Relaxed surfaces of Ti6Li3B14 (R-3m)

Miller indices refer to the conventional cell with roughly a = 3.0 Å, c = 84.0 Å. A slab's termination, or an adsorbate's site, needn't be the most stable one. Unless it was free, the lattice is the bulk crystal's, which may come from another functional.

A (0 1 -1 11) slab (70 B, 15 Li and 30 Ti atoms), relaxed in r2SCAN:
115
Lattice="3.0255 0 0 1.5128 29.4079 0 0 0 26.7728" pbc="T T F"
B 1.513 13.878 7.437
B 3.026 27.587 7.601
Ti 1.513 3.301 7.652
B 1.513 20.675 7.836
Ti 1.513 25.947 7.809
B 3.026 1.702 7.885
B 3.026 13.767 7.888
Ti 3.026 19.038 8.055
B 3.026 24.264 8.105
Li 3.026 8.966 8.281
Li 1.513 11.922 8.447
B 1.513 17.323 8.368
B 1.513 1.258 8.549
Li 1.513 6.159 8.483
B 1.513 23.806 8.741
Ti 1.513 28.85 8.844
B 3.026 4.443 8.874
B 3.026 16.923 9.025
Ti 3.026 21.962 9.059
B 3.026 27.075 9.215
Ti 1.513 15.115 9.379
B 1.513 20.183 9.454
B 3.026 13.258 9.631
B 1.513 4.235 9.706
B 1.513 26.777 10.019
Ti 3.026 2.472 10.062
B 1.513 0.652 10.249
B 3.026 19.888 10.257
Ti 3.026 24.983 10.287
B 1.513 12.989 10.459
Ti 1.513 18.096 10.538
B 1.513 23.17 10.458
Li 1.513 8.296 10.739
B 3.026 16.297 10.727
Li 3.026 11.264 10.791
Li 3.026 5.378 11.015
B 3.026 0.372 11.081
B 3.026 22.875 11.293
B 1.513 3.685 11.386
Ti 3.026 27.985 11.384
B 1.513 15.979 11.542
Ti 1.513 21.087 11.61
B 1.513 26.185 11.649
Ti 3.026 14.169 11.818
B 3.026 19.297 11.893
B 1.513 12.39 12.103
B 3.026 3.387 12.206
B 3.026 25.874 12.449
Ti 1.513 1.584 12.485
B 1.513 18.985 12.694
Ti 1.513 24.069 12.702
B 1.513 29.195 12.744
B 3.026 12.09 12.925
Ti 3.026 17.171 12.948
B 3.026 22.286 12.97
Li 1.513 10.371 13.224
B 1.513 15.372 13.204
Li 3.026 7.428 13.386
Li 1.513 4.485 13.549
B 3.026 28.892 13.569
B 3.026 2.766 13.848
B 1.513 21.977 13.803
Ti 1.513 27.093 13.825
B 3.026 15.069 14.029
Ti 3.026 20.195 14.071
B 3.026 25.279 14.079
Ti 1.513 13.272 14.288
B 1.513 18.39 14.324
B 3.026 11.469 14.567
B 1.513 2.466 14.67
B 1.513 24.967 14.88
Ti 3.026 0.687 14.954
B 3.026 18.079 15.123
Ti 3.026 23.177 15.163
B 3.026 28.285 15.231
B 1.513 11.171 15.387
Ti 1.513 16.279 15.389
B 1.513 21.389 15.48
B 3.026 14.484 15.692
Li 3.026 9.477 15.757
Li 3.026 3.592 15.982
Li 1.513 6.559 16.034
B 1.513 27.967 16.046
Ti 3.026 26.167 16.235
B 1.513 1.867 16.314
B 3.026 21.094 16.315
B 1.513 14.204 16.524
Ti 1.513 19.281 16.486
B 1.513 24.376 16.516
Ti 3.026 12.384 16.711
B 3.026 17.486 16.754
B 3.026 1.598 17.142
B 1.513 10.621 17.067
B 3.026 24.08 17.319
Ti 3.026 29.149 17.394
B 1.513 17.189 17.558
Ti 1.513 22.302 17.714
B 1.513 27.341 17.747
B 3.026 10.413 17.899
Ti 3.026 15.413 17.929
B 3.026 20.458 18.032
B 1.513 13.598 18.224
Li 1.513 2.934 18.325
Li 1.513 8.697 18.29
B 3.026 26.941 18.405
Li 3.026 5.889 18.492
B 1.513 20 18.668
Ti 1.513 25.226 18.718
B 3.026 1.089 18.885
B 3.026 13.154 18.888
B 3.026 23.589 18.937
Ti 3.026 18.317 18.964
Ti 1.513 11.555 19.12
B 1.513 16.677 19.171
B 1.513 0.978 19.336
